Relaxed structures from a DFT study of the intrinsic stacking fault on (111) in a random zinc-blende Zn0.833Be0.167Se alloy

They can include metastable forms and reference structures, such as a clean host or a free molecule. Learned potentials proposed many of the starting structures, and made any amorphous part.

The alloy (Be12Se72Zn60), relaxed in r2SCAN:
144
Lattice="11.8402 -6.836 0 0 13.6719 0 -1.9734 1.1393 19.3598" pbc="T T T"
Zn 0.018 2.352 0.341
Zn 5.908 -1.212 0.444
Zn 9.905 -1.166 0.383
Zn 3.919 2.333 0.377
Zn 7.9 2.271 0.4
Be 2 5.736 0.387
Zn 0.082 9.083 0.427
Be 3.953 9.101 0.435
Zn 2.016 12.495 0.425
Zn 9.845 5.708 0.451
Zn 5.868 5.757 0.463
Zn 7.831 9.119 0.461
Se 2.019 5.706 2.665
Se 4.068 9.189 2.729
Se 9.898 -1.151 2.835
Se 3.96 2.233 2.83
Se -0.036 2.296 2.79
Se 7.886 2.253 2.836
Se 5.942 -1.322 2.894
Se 6.009 5.783 2.917
Se 9.684 5.81 2.901
Se 7.739 9.059 2.937
Se 0.02 9.155 2.866
Se 1.942 12.522 2.866
Zn 9.791 -3.451 3.638
Zn 1.971 3.43 3.589
Zn 5.92 3.446 3.638
Zn 9.84 3.471 3.645
Zn 0.065 6.841 3.648
Zn 3.943 6.902 3.625
Be 5.888 10.214 3.629
Zn -0.062 13.68 3.645
Zn 3.971 -0.079 3.689
Zn 7.895 -0.045 3.659
Be 7.825 6.889 3.659
Zn 2.056 10.228 3.683
Se 7.822 6.872 5.922
Se 5.783 10.301 5.924
Se 1.966 3.386 6.026
Se 9.851 -3.396 6.066
Se 3.949 -0.208 6.142
Se 7.943 0.018 6.094
Se 5.882 3.4 6.069
Se 9.89 3.442 6.075
Se 0.174 6.941 6.112
Se 3.783 6.912 6.09
Se 2.117 10.168 6.143
Se -0.001 13.634 6.086
Zn 7.807 -2.299 6.83
Zn 7.874 4.589 6.827
Zn 5.838 8.017 6.828
Zn 9.827 7.96 6.834
Be 3.956 11.295 6.844
Zn 2.004 1.093 6.878
Zn 5.899 1.091 6.885
Zn 9.95 1.159 6.913
Zn 0.019 4.603 6.853
Zn 3.907 4.588 6.864
Be 2.006 8.033 6.916
Zn 0.088 11.332 6.905
Se 3.973 11.224 9.136
Se 1.981 8.118 9.22
Se 7.876 -2.268 9.278
Se 1.988 1.105 9.318
Se 5.935 1.131 9.316
Se 3.918 4.547 9.3
Se 0.003 4.572 9.282
Se 7.875 4.584 9.267
Se 9.831 7.95 9.273
Se 5.775 8.028 9.294
Se 10.018 1.238 9.363
Se 0.043 11.245 9.355
Zn 1.968 5.799 10.046
Be 3.914 9.118 9.984
Zn 5.853 -1.18 10.088
Zn 9.867 -1.099 10.083
Zn -0.018 2.27 10.096
Zn 7.925 2.298 10.136
Zn 9.902 5.649 10.083
Zn 5.886 5.711 10.121
Be 0.07 9.11 10.065
Zn 7.837 9.108 10.099
Zn 2.051 12.452 10.075
Zn 3.957 2.268 10.195
Se 0.023 9.11 12.337
Se 3.97 9.107 12.272
Se 2.141 -1.051 12.528
Se 5.765 -1.063 12.541
Se 9.808 -1.112 12.519
Se -0.008 2.3 12.538
Se 1.976 5.692 12.481
Se 9.905 5.686 12.513
Se 7.883 9.106 12.538
Se 7.763 2.34 12.59
Se 5.909 5.52 12.566
Se 4.047 2.222 12.656
Zn 2.017 10.258 13.201
Zn 5.884 -3.387 13.293
Zn 0.067 -0.007 13.31
Be 3.964 0.034 13.325
Be 5.898 3.377 13.342
Zn 9.874 3.379 13.285
Zn -0.004 6.843 13.296
Zn 7.876 6.783 13.312
Zn 3.964 6.851 13.255
Zn 9.854 -3.386 13.412
Zn 7.81 0.012 13.355
Zn 2.001 3.413 13.362
Se 3.918 0.006 15.584
Se 5.901 3.407 15.601
Se 2.007 10.209 15.649
Se 9.904 3.342 15.734
Se 0.024 6.711 15.75
Se 7.922 6.845 15.741
Se 3.957 6.897 15.703
Se -0.009 13.663 15.746
Se 6.063 -3.326 15.752
Se 7.893 -0.145 15.801
Se 1.807 3.521 15.808
Se 9.871 -3.251 15.874
Zn 3.969 -2.278 16.508
Zn 5.904 1.11 16.486
Zn 1.969 1.177 16.514
Zn 7.9 4.526 16.507
Zn 3.92 4.585 16.496
Zn 5.949 8.031 16.529
Zn 9.879 -5.62 16.559
Be 7.912 -2.268 16.556
Zn 9.892 1.044 16.575
Be -0.038 4.624 16.577
Zn 1.951 7.962 16.61
Zn 0.052 11.355 16.557
Se 7.836 -2.3 18.834
Se 5.91 1.107 18.939
Se 3.958 4.608 18.949
Se 0.014 4.749 18.871
Se 9.891 -5.695 18.998
Se 1.998 1.157 18.959
Se 7.946 4.538 18.962
Se -1.838 7.899 19.021
Se 5.895 7.984 18.962
Se 0.158 11.312 19.014
Se 3.804 11.294 18.967
Se 1.857 8.065 19.075

The alloy (Be12Se72Zn60), relaxed in r2SCAN:
144
Lattice="11.8402 -6.836 0 0 13.6719 0 0 -2.2787 19.3593" pbc="T T T"
Zn 9.858 -1.163 0.356
Zn 2.002 -1.094 0.4
Zn 5.91 -1.096 0.426
Zn 0.049 2.31 0.368
Be 3.961 2.348 0.364
Zn 2.057 5.64 0.402
Be 5.92 5.683 0.436
Zn 3.981 9.081 0.43
Zn 7.888 9.064 0.409
Zn 7.836 2.339 0.46
Zn 11.811 2.305 0.455
Zn 9.781 5.671 0.495
Se 3.974 2.314 2.65
Se 6.036 5.773 2.729
Se 9.852 -1.17 2.803
Se 1.942 -1.135 2.838
Se 0.035 2.292 2.823
Se 1.993 5.733 2.845
Se 7.922 -4.732 2.87
Se 5.938 -1.187 2.865
Se 7.975 2.366 2.915
Se 11.653 2.397 2.904
Se 3.915 9.106 2.869
Se 9.704 5.635 2.962
Zn 11.76 -6.853 3.624
Zn 3.947 0.033 3.586
Zn 7.905 0.029 3.641
Zn 11.808 0.046 3.619
Zn 5.908 3.488 3.621
Be 7.856 6.802 3.625
Zn 5.952 -3.507 3.695
Zn 9.866 -3.455 3.656
Zn 2.033 3.438 3.663
Be 9.792 3.468 3.671
Zn 4.023 6.809 3.679
Zn 1.91 10.247 3.67
Se 9.792 3.452 5.93
Se 7.753 6.891 5.922
Se 3.941 -0.025 6.026
Se 11.821 -6.805 6.059
Se 5.922 -3.629 6.145
Se 9.916 -3.397 6.09
Se 7.862 -0.017 6.071
Se 2.147 3.526 6.12
Se 5.755 3.495 6.087
Se 4.087 6.75 6.141
Se 0.025 6.856 6.056
Se 1.97 10.21 6.104
Zn 9.778 -5.712 6.832
Zn 9.857 1.167 6.827
Zn 7.808 4.604 6.824
Zn 11.798 4.551 6.829
Be 5.926 7.877 6.847
Zn 3.978 -2.322 6.875
Zn 7.872 -2.327 6.883
Zn 1.99 1.185 6.852
Zn 5.884 1.172 6.862
Zn 0.08 4.581 6.916
Be 3.98 4.617 6.917
Zn 2.057 7.905 6.912
Se 5.943 7.807 9.14
Se 3.954 4.703 9.221
Se 9.848 -5.68 9.28
Se 3.961 -2.314 9.316
Se 7.91 -2.29 9.314
Se 5.89 1.132 9.297
Se 1.973 1.155 9.28
Se 9.857 1.165 9.265
Se 11.802 4.537 9.269
Se 7.746 4.614 9.292
Se 0.15 4.659 9.367
Se 2.014 7.824 9.362
Zn 3.937 2.383 10.041
Be 5.886 5.702 9.989
Zn 7.823 -4.599 10.096
Zn 1.955 -1.147 10.09
Zn 9.895 -1.12 10.137
Zn 0.001 2.323 10.088
Zn 7.865 2.293 10.104
Be 2.045 5.689 10.076
Zn 9.809 5.694 10.094
Zn 4.022 9.034 10.082
Zn 0.038 9.075 10.086
Zn 5.932 -1.149 10.183
Se 5.942 5.687 12.278
Se 2.002 5.684 12.35
Se 11.784 -4.529 12.526
Se 1.972 -1.117 12.53
Se 7.895 2.095 12.547
Se 3.945 2.277 12.475
Se 9.861 5.687 12.531
Se 0.045 9.11 12.516
Se 4.113 9.197 12.537
Se 7.735 -4.492 12.551
Se 6.026 -1.202 12.641
Se 9.73 -1.083 12.59
Zn 5.952 3.417 13.224
Zn 3.992 6.836 13.229
Be 5.934 -3.382 13.328
Zn 3.989 -0.005 13.335
Be 7.863 -0.04 13.338
Zn 1.969 3.418 13.327
Zn 9.851 3.367 13.308
Zn 0.004 6.796 13.265
Zn 7.863 6.853 13.303
Zn 2.046 10.256 13.321
Zn 11.833 -6.808 13.404
Zn 9.779 -3.412 13.356
Se 5.888 -3.397 15.588
Se 7.852 -0.001 15.602
Se 5.959 3.445 15.665
Se 9.891 3.428 15.737
Se 0.023 6.761 15.708
Se 3.984 6.791 15.684
Se 9.856 -3.572 15.801
Se 3.81 0.105 15.775
Se 1.996 3.273 15.79
Se 8.052 6.898 15.765
Se 1.975 10.267 15.76
Se 0.018 0.154 15.864
Zn 7.878 -2.292 16.484
Zn 3.951 -2.212 16.547
Zn 9.859 1.107 16.48
Zn 1.995 7.948 16.532
Zn 5.972 7.991 16.49
Be 9.906 -5.7 16.553
Be 1.969 1.147 16.569
Zn 5.885 1.171 16.565
Zn 0.008 4.471 16.562
Zn 3.973 4.505 16.566
Zn 7.912 4.581 16.562
Zn 0.002 11.465 16.568
Se 9.863 -5.732 18.826
Se 7.881 -2.225 18.937
Se 2.104 1.075 18.86
Se 9.831 1.135 18.928
Se 5.928 8.007 18.943
Se 3.97 -2.09 19.002
Se 5.808 1.235 19.049
Se 0.053 4.547 19
Se 4.101 4.483 19.019
Se 7.749 4.457 19.002
Se 11.783 4.539 19.009
Se 1.995 7.972 18.977

The alloy (Be12Se72Zn60), relaxed in r2SCAN:
144
Lattice="11.8402 -6.836 0 0 13.6719 0 1.9734 1.1393 19.3581" pbc="T T T"
Zn 11.762 -4.541 0.437
Zn 5.955 -1.173 0.427
Zn 9.835 -1.232 0.401
Zn 3.954 2.342 0.351
Zn 7.877 2.315 0.426
Zn 11.847 2.28 0.406
Zn 2.031 5.669 0.407
Be 5.948 5.755 0.417
Zn 4.039 9.086 0.427
Be 7.907 9.116 0.393
Zn 9.815 5.752 0.462
Zn 1.967 12.556 0.452
Se 5.966 5.72 2.688
Se 8.022 9.202 2.699
Se 3.906 2.29 2.799
Se 11.837 2.259 2.843
Se 11.68 -4.606 2.918
Se 9.885 -1.326 2.863
Se 5.888 -1.147 2.864
Se 7.914 2.227 2.866
Se 2.014 5.685 2.853
Se 9.956 5.784 2.917
Se 3.973 9.158 2.866
Se 1.795 12.651 2.9
Be 9.834 -3.452 3.615
Zn 11.836 -0.047 3.646
Zn 1.892 3.382 3.639
Zn 5.915 3.432 3.589
Zn 7.897 6.92 3.62
Be 11.772 6.895 3.65
Zn 1.954 10.312 3.645
Zn 7.924 -0.092 3.693
Zn 3.886 0.006 3.656
Zn 9.875 3.451 3.653
Zn 4.014 6.852 3.666
Zn 6.012 10.23 3.676
Se 9.731 -3.367 5.914
Se 11.771 6.878 5.915
Se 5.912 3.387 6.029
Se 7.899 -0.211 6.144
Se 3.949 -0.041 6.093
Se 11.888 0.02 6.086
Se 1.956 3.44 6.068
Se 9.831 3.406 6.08
Se 4.121 6.945 6.124
Se 7.732 6.918 6.087
Se 6.066 10.168 6.139
Se 2.001 10.28 6.074
Be 7.905 -2.378 6.842
Zn 11.753 -2.295 6.827
Zn 1.937 1.124 6.833
Zn 11.827 4.595 6.824
Zn 9.787 8.022 6.822
Zn 5.955 1.094 6.879
Zn 9.848 1.092 6.885
Zn 3.964 4.603 6.854
Zn 7.851 4.594 6.863
Zn 2.051 7.999 6.916
Be 5.954 8.036 6.919
Zn 4.039 11.329 6.912
Se 7.918 -2.449 9.134
Se 5.926 8.119 9.223
Se 11.821 -2.267 9.275
Se 1.94 1.113 9.271
Se 5.935 1.102 9.319
Se 9.88 1.129 9.316
Se 7.86 4.549 9.301
Se 3.947 4.574 9.283
Se 11.825 4.583 9.263
Se 9.718 8.028 9.289
Se 2.123 8.078 9.367
Se 3.988 11.245 9.363
Be 7.857 9.119 9.983
Zn 11.782 -4.566 10.085
Zn 5.998 -1.223 10.079
Zn 9.797 -1.181 10.088
Zn 3.93 2.272 10.093
Zn 11.868 2.298 10.138
Zn 1.971 5.741 10.082
Zn 9.835 5.709 10.109
Zn 5.911 5.8 10.054
Be 4.018 9.11 10.077
Zn 2.005 12.488 10.089
Zn 7.903 2.269 10.193
Se 7.91 9.107 12.271
Se 3.976 9.11 12.354
Se 11.831 -4.574 12.521
Se 6.087 -1.056 12.533
Se 9.709 -1.073 12.54
Se 3.945 2.308 12.534
Se 1.916 5.729 12.517
Se 5.924 5.695 12.49
Se 2.005 12.527 12.519
Se 11.705 2.332 12.593
Se 9.865 5.511 12.552
Se 7.995 2.216 12.654
Zn 7.931 6.845 13.232
Zn 5.968 10.26 13.236
Zn 9.834 -3.401 13.278
Zn 4.013 -0.001 13.296
Be 7.91 0.029 13.328
Be 9.841 3.373 13.342
Zn 3.942 6.841 13.318
Zn 11.812 6.786 13.325
Zn 1.976 10.215 13.277
Zn 11.751 0.001 13.355
Zn 1.954 3.449 13.389
Zn 5.958 3.414 13.366
Se 7.865 0.002 15.587
Se 9.836 3.409 15.603
Se 10.018 -3.36 15.734
Se 3.931 0.006 15.729
Se 7.944 6.891 15.674
Se 1.994 10.178 15.722
Se 5.964 10.219 15.694
Se 11.822 -0.17 15.801
Se 5.768 3.521 15.814
Se 1.957 3.578 15.845
Se 3.961 6.698 15.777
Se 11.842 6.853 15.758
Zn 7.966 -2.277 16.518
Zn 9.851 1.113 16.482
Zn 1.974 1.221 16.535
Zn 5.912 1.173 16.517
Zn 11.834 4.53 16.502
Zn 7.873 4.604 16.526
Zn 3.972 11.374 16.534
Be 11.84 -2.299 16.557
Be 3.886 4.576 16.558
Zn 1.968 7.877 16.558
Zn 5.937 7.927 16.559
Zn 9.883 8.033 16.621
Se 11.699 -2.383 18.849
Se 3.891 4.545 18.836
Se 9.868 1.166 18.934
Se 8.046 -2.344 18.984
Se 1.952 1.146 18.969
Se 5.953 1.143 18.963
Se 11.836 4.594 18.955
Se 7.92 4.752 18.99
Se 1.975 7.936 18.995
Se 6.061 7.905 19.01
Se 4.008 11.382 18.981
Se 9.752 8.071 19.082

The alloy (Be12Se72Zn60), relaxed in r2SCAN:
144
Lattice="11.8402 -6.836 0 0 13.6719 0 0 -2.2787 19.3587" pbc="T T T"
Zn 0.052 4.534 0.346
Be 3.982 4.587 0.347
Zn 9.801 -5.672 0.417
Zn 7.88 -2.333 0.36
Zn 2.008 1.213 0.376
Zn 5.893 1.188 0.4
Zn 9.838 1.171 0.434
Zn 11.797 4.534 0.431
Zn 2.056 7.927 0.421
Be 5.939 7.905 0.421
Zn 3.969 11.328 0.415
Zn 7.84 4.61 0.485
Se 3.957 4.55 2.627
Se 6.057 7.864 2.715
Se 7.886 -2.263 2.814
Se 11.826 -2.287 2.8
Se 1.928 1.148 2.829
Se 5.911 1.191 2.839
Se 9.709 -5.756 2.874
Se 3.95 -2.323 2.856
Se 9.847 1.331 2.885
Se 11.701 4.474 2.888
Se 7.992 4.647 2.949
Se 2.029 7.943 2.86
Zn 11.762 -6.86 3.622
Zn 5.946 -3.525 3.644
Zn 3.934 -0.003 3.628
Zn 7.902 0.042 3.632
Zn 11.814 0.031 3.615
Zn 2.014 3.462 3.648
Zn 4.042 6.784 3.631
Be 7.873 6.83 3.62
Zn 9.85 -3.438 3.654
Zn 5.919 3.497 3.652
Be 9.824 3.478 3.659
Zn 1.929 10.235 3.667
Se 9.794 3.459 5.929
Se 7.765 6.91 5.925
Se 11.827 -6.802 6.061
Se 5.916 -3.642 6.108
Se 9.921 -3.389 6.093
Se 3.941 -0.044 6.065
Se 7.854 -0.018 6.066
Se 2.149 3.548 6.11
Se 5.761 3.5 6.116
Se 4.093 6.747 6.108
Se 0.019 6.858 6.057
Se 1.968 10.209 6.106
Zn 9.79 -5.702 6.84
Zn 1.993 1.201 6.848
Zn 9.849 1.17 6.825
Zn 7.817 4.62 6.832
Zn 11.8 4.554 6.837
Be 5.927 7.879 6.835
Zn 3.982 -2.343 6.888
Zn 7.862 -2.334 6.868
Zn 5.884 1.171 6.877
Zn 0.081 4.589 6.924
Be 3.982 4.627 6.918
Zn 2.062 7.9 6.898
Se 5.941 7.807 9.129
Se 3.954 4.707 9.223
Se 9.852 -5.679 9.286
Se 3.963 -2.322 9.325
Se 7.901 -2.291 9.301
Se 5.892 1.131 9.312
Se 1.975 1.163 9.278
Se 9.851 1.166 9.261
Se 11.804 4.539 9.273
Se 7.751 4.62 9.3
Se 0.15 4.66 9.371
Se 2.015 7.823 9.352
Zn 3.939 2.387 10.049
Be 5.886 5.706 9.988
Zn 7.82 -4.598 10.084
Zn 1.958 -1.141 10.085
Zn 9.888 -1.121 10.127
Zn 0.004 2.325 10.095
Zn 7.866 2.298 10.114
Be 2.045 5.693 10.075
Zn 9.814 5.697 10.104
Zn 4.021 9.027 10.085
Zn 0.036 9.072 10.076
Zn 5.931 -1.154 10.194
Se 2 5.693 12.348
Se 5.944 5.694 12.278
Se 7.737 -4.487 12.538
Se 11.789 -4.524 12.531
Se 1.972 -1.111 12.527
Se 3.947 2.28 12.485
Se 9.866 5.694 12.542
Se 0.035 9.112 12.506
Se 4.111 9.195 12.539
Se 9.727 -1.082 12.579
Se 7.894 2.099 12.558
Se 6.022 -1.207 12.653
Zn 5.951 3.427 13.231
Zn 3.991 6.837 13.232
Be 5.938 -3.396 13.335
Zn 9.779 -3.409 13.349
Zn 3.985 -0.006 13.348
Be 7.863 -0.044 13.335
Zn 11.838 -0.035 13.26
Zn 1.973 3.43 13.327
Zn 9.85 3.373 13.321
Zn 7.865 6.864 13.297
Zn 2.037 10.255 13.301
Zn 0 0.035 13.416
Se 5.898 -3.435 15.599
Se 7.855 -0.014 15.595
Se 5.957 3.461 15.673
Se 0.008 6.769 15.703
Se 3.974 6.79 15.687
Se 1.956 10.26 15.735
Se 9.86 -3.568 15.793
Se 3.802 0.09 15.792
Se 1.999 3.297 15.787
Se 9.889 3.441 15.754
Se 8.059 6.919 15.756
Se 0.031 0.167 15.878
Be 9.917 -5.69 16.548
Zn 3.948 -2.251 16.506
Zn 7.879 -2.305 16.485
Zn 9.847 1.113 16.478
Zn 5.89 1.169 16.516
Zn 5.966 7.948 16.529
Zn 1.984 7.952 16.52
Be 1.976 1.184 16.575
Zn 0 4.48 16.554
Zn 3.969 4.518 16.592
Zn 7.91 4.613 16.551
Zn 0.01 11.478 16.572
Se 9.89 -5.695 18.81
Se 3.959 -2.319 18.945
Se 7.861 -2.281 18.932
Se 2.13 1.243 18.852
Se 9.789 1.167 18.921
Se 5.821 1.229 18.979
Se 4.094 4.485 19.047
Se 0.007 4.58 18.986
Se 7.77 4.621 18.99
Se 11.827 4.58 19.01
Se 5.911 7.774 18.991
Se 1.957 7.945 18.959

The alloy (Be12Se72Zn60), relaxed in r2SCAN:
144
Lattice="11.8402 -6.836 0 0 13.6719 0 1.9734 1.1393 19.3594" pbc="T T T"
Zn 7.901 -2.353 0.369
Zn 11.857 -2.316 0.379
Zn 9.836 1.13 0.407
Zn 1.979 1.193 0.398
Zn 5.892 1.167 0.409
Be 3.958 4.585 0.368
Zn 7.823 4.609 0.407
Zn 11.818 4.584 0.43
Zn 2.045 7.929 0.423
Be 5.916 7.939 0.392
Zn 3.976 11.336 0.409
Zn 9.84 8.031 0.46
Se 3.89 4.547 2.658
Se 5.936 7.974 2.658
Se 8.044 -2.399 2.829
Se 11.688 -2.364 2.845
Se 5.925 1.097 2.85
Se 7.881 4.607 2.845
Se 4.004 11.364 2.85
Se 1.846 1.069 2.86
Se 9.848 1.156 2.851
Se 11.823 4.748 2.883
Se 1.961 7.978 2.86
Se 9.969 8.071 2.933
Zn 11.818 -0.044 3.644
Zn 1.918 3.401 3.593
Zn 5.877 3.425 3.59
Zn 9.874 3.467 3.646
Zn 3.992 6.835 3.615
Be 11.805 6.903 3.635
Zn 1.952 10.304 3.639
Be 9.868 -3.438 3.655
Zn 7.912 -0.095 3.682
Zn 3.903 -0.014 3.654
Zn 7.906 6.916 3.653
Zn 6 10.203 3.666
Se 9.754 -3.349 5.95
Se 11.776 6.882 5.912
Se 5.906 3.381 6.034
Se 1.976 3.46 6.034
Se 7.887 -0.218 6.138
Se 3.944 -0.046 6.096
Se 11.892 0.022 6.088
Se 9.83 3.406 6.078
Se 7.743 6.92 6.117
Se 4.126 6.951 6.088
Se 6.062 10.164 6.134
Se 1.994 10.281 6.075
Be 7.905 -2.378 6.847
Zn 11.781 -2.287 6.845
Zn 1.939 1.144 6.82
Zn 11.824 4.6 6.829
Zn 9.801 8.03 6.84
Zn 5.948 1.089 6.884
Zn 9.842 1.087 6.875
Zn 3.971 4.619 6.853
Zn 7.849 4.588 6.869
Zn 2.059 7.997 6.908
Be 5.955 8.035 6.916
Zn 4.034 11.325 6.913
Se 7.917 -2.45 9.137
Se 5.926 8.121 9.223
Se 11.834 -2.263 9.288
Se 1.939 1.124 9.26
Se 5.937 1.1 9.323
Se 9.88 1.129 9.308
Se 7.862 4.547 9.307
Se 3.952 4.582 9.28
Se 11.824 4.589 9.265
Se 9.726 8.033 9.305
Se 2.126 8.079 9.361
Se 3.988 11.246 9.363
Be 7.859 9.119 9.99
Zn 11.79 -4.561 10.103
Zn 5.998 -1.223 10.083
Zn 9.8 -1.181 10.083
Zn 3.931 2.276 10.083
Zn 11.868 2.3 10.126
Zn 1.982 5.748 10.091
Zn 9.834 5.711 10.118
Zn 5.916 5.804 10.055
Be 4.018 9.11 10.075
Zn 2.008 12.497 10.078
Zn 7.906 2.266 10.195
Se 3.971 9.108 12.35
Se 7.913 9.107 12.281
Se 11.84 -4.566 12.54
Se 6.085 -1.06 12.536
Se 9.709 -1.07 12.536
Se 3.944 2.303 12.523
Se 1.922 5.733 12.525
Se 5.923 5.698 12.491
Se 2.005 12.53 12.509
Se 11.7 2.338 12.58
Se 9.862 5.514 12.562
Se 7.994 2.213 12.655
Zn 7.925 6.845 13.25
Zn 5.961 10.253 13.233
Zn 9.837 -3.393 13.288
Zn 4.01 -0.002 13.298
Be 7.908 0.024 13.329
Zn 11.751 0.011 13.343
Zn 5.953 3.411 13.35
Be 9.837 3.374 13.344
Zn 3.946 6.844 13.328
Zn 11.816 6.787 13.325
Zn 1.97 10.218 13.264
Zn 1.973 3.455 13.403
Se 7.863 -0.009 15.591
Se 9.83 3.406 15.608
Se 10.032 -3.332 15.745
Se 3.928 0.005 15.73
Se 7.939 6.883 15.695
Se 1.985 10.183 15.708
Se 5.947 10.208 15.688
Se 11.832 -0.147 15.786
Se 5.765 3.509 15.794
Se 3.975 6.709 15.789
Se 11.853 6.853 15.758
Se 2.004 3.593 15.863
Zn 7.941 -2.294 16.511
Be 11.89 -2.271 16.527
Zn 9.848 1.108 16.48
Zn 1.977 1.231 16.535
Zn 5.913 1.171 16.51
Zn 11.83 4.527 16.501
Zn 7.852 4.582 16.519
Zn 3.957 11.37 16.525
Be 3.941 4.6 16.589
Zn 1.977 7.889 16.552
Zn 5.939 7.934 16.594
Zn 9.893 8.047 16.577
Se 11.863 -2.281 18.784
Se 5.916 1.107 18.95
Se 9.823 1.114 18.928
Se 11.787 4.575 18.949
Se 4.08 4.653 18.882
Se 1.95 1.181 18.964
Se 7.766 4.63 18.981
Se 6.056 7.901 19.048
Se 1.988 7.974 18.983
Se 9.761 8.075 19.022
Se 7.888 11.215 18.968
Se 3.932 11.369 18.966

The alloy (Be12Se72Zn60), relaxed in r2SCAN:
144
Lattice="11.8402 -6.836 0 0 13.6719 0 -1.9734 1.1393 19.3621" pbc="T T T"
Zn 7.853 -2.342 0.39
Zn 9.844 1.134 0.404
Zn 2.015 1.2 0.37
Zn 5.889 1.174 0.409
Zn 0.043 4.541 0.35
Be 3.973 4.6 0.364
Zn 7.821 4.629 0.438
Zn 2.047 7.937 0.389
Zn 9.805 8.005 0.412
Zn 3.986 11.322 0.418
Zn -0.005 11.383 0.397
Be 5.928 7.957 0.461
Se 3.928 4.593 2.647
Se 1.985 1.102 2.822
Se 9.847 1.141 2.847
Se 5.908 1.16 2.85
Se -0.052 4.536 2.806
Se 1.99 7.969 2.82
Se 6.021 8.052 2.792
Se 0.05 11.361 2.842
Se 7.743 -2.357 2.857
Se 7.876 4.748 2.885
Se 9.732 7.904 2.868
Se 4.088 11.279 2.862
Zn 9.79 -3.45 3.634
Zn 1.984 3.42 3.586
Zn 5.894 3.487 3.595
Zn 9.843 3.464 3.639
Zn 4.002 6.866 3.617
Be 7.841 6.906 3.603
Be 5.918 10.213 3.621
Zn -0.04 13.66 3.639
Zn 3.966 -0.08 3.682
Zn 7.872 -0.037 3.657
Zn 0.016 6.839 3.679
Zn 2.045 10.226 3.71
Se 7.816 6.886 5.887
Se 5.805 10.305 5.93
Se 1.982 3.382 6.03
Se 5.871 3.413 6.037
Se 9.859 -3.384 6.066
Se 3.941 -0.217 6.137
Se 7.941 0.02 6.099
Se 9.884 3.445 6.075
Se 3.81 6.902 6.093
Se 0.166 6.953 6.137
Se -0.002 13.63 6.086
Se 2.112 10.172 6.165
Zn 7.818 -2.294 6.849
Zn 7.864 4.603 6.804
Zn 5.851 8.022 6.838
Zn 9.823 7.965 6.818
Be 3.963 11.292 6.846
Zn 2.003 1.09 6.883
Zn 5.89 1.1 6.863
Zn 9.938 1.167 6.932
Zn 0.032 4.605 6.852
Zn 3.915 4.589 6.884
Be 2.016 8.029 6.915
Zn 0.078 11.334 6.921
Se 3.976 11.224 9.137
Se 7.871 4.588 9.247
Se 1.987 8.118 9.224
Se 7.883 -2.263 9.293
Se 1.986 1.1 9.322
Se 5.93 1.134 9.298
Se 3.919 4.546 9.315
Se 0.007 4.575 9.282
Se 5.781 8.031 9.303
Se 9.829 7.953 9.259
Se 10.014 1.244 9.378
Se 0.038 11.246 9.369
Be 3.918 9.119 9.99
Zn 5.853 -1.174 10.083
Zn 9.876 -1.094 10.095
Zn -0.021 2.272 10.087
Zn 7.913 2.304 10.128
Zn 5.893 5.712 10.12
Zn 9.892 5.656 10.078
Zn 1.968 5.802 10.055
Be 0.073 9.109 10.075
Zn 7.844 9.11 10.105
Zn 2.052 12.448 10.08
Zn 3.956 2.262 10.195
Se 0.027 9.108 12.349
Se 3.975 9.107 12.279
Se 2.14 -1.059 12.535
Se 5.765 -1.068 12.535
Se 9.82 -1.105 12.533
Se -0.004 2.306 12.527
Se 1.978 5.694 12.49
Se 9.896 5.696 12.508
Se 7.898 9.107 12.544
Se 7.752 2.338 12.581
Se 5.921 5.514 12.565
Se 4.049 2.211 12.656
Zn 3.979 6.844 13.241
Zn 2.021 10.252 13.222
Zn 5.897 -3.39 13.29
Zn 0.063 0 13.293
Be 3.965 0.023 13.33
Zn 7.807 0.009 13.346
Be 5.891 3.374 13.345
Zn 9.864 3.384 13.259
Zn 0.005 6.846 13.33
Zn 7.873 6.789 13.336
Zn 9.866 -3.38 13.42
Zn 2.009 3.409 13.351
Se 3.92 -0.015 15.591
Se 5.881 3.404 15.609
Se 6.089 -3.329 15.749
Se -0.023 0.012 15.725
Se 9.872 3.358 15.702
Se 3.983 6.878 15.685
Se 2.003 10.204 15.675
Se 7.883 -0.146 15.79
Se 1.822 3.506 15.796
Se 0.035 6.717 15.791
Se 7.904 6.86 15.77
Se 9.894 -3.24 15.883
Zn 3.992 -2.304 16.507
Zn 5.9 1.108 16.487
Zn 9.871 1.062 16.532
Zn 1.971 1.163 16.503
Zn 7.873 4.531 16.505
Zn 3.908 4.582 16.524
Zn 0.018 11.374 16.498
Zn 9.872 -5.604 16.56
Be 7.938 -2.263 16.556
Be 0.001 4.606 16.586
Zn 2.002 7.941 16.608
Zn 5.927 8.047 16.564
Se 7.902 -2.266 18.825
Se 1.987 1.088 18.942
Se 5.877 1.12 18.935
Se 0.151 4.661 18.868
Se 0.009 11.369 18.933
Se 9.854 -5.661 18.994
Se 9.883 1.155 18.958
Se 3.831 4.638 18.987
Se 7.825 4.581 18.955
Se 5.778 8.073 19.005
Se 3.935 11.198 18.964
Se 2.129 7.917 19.068
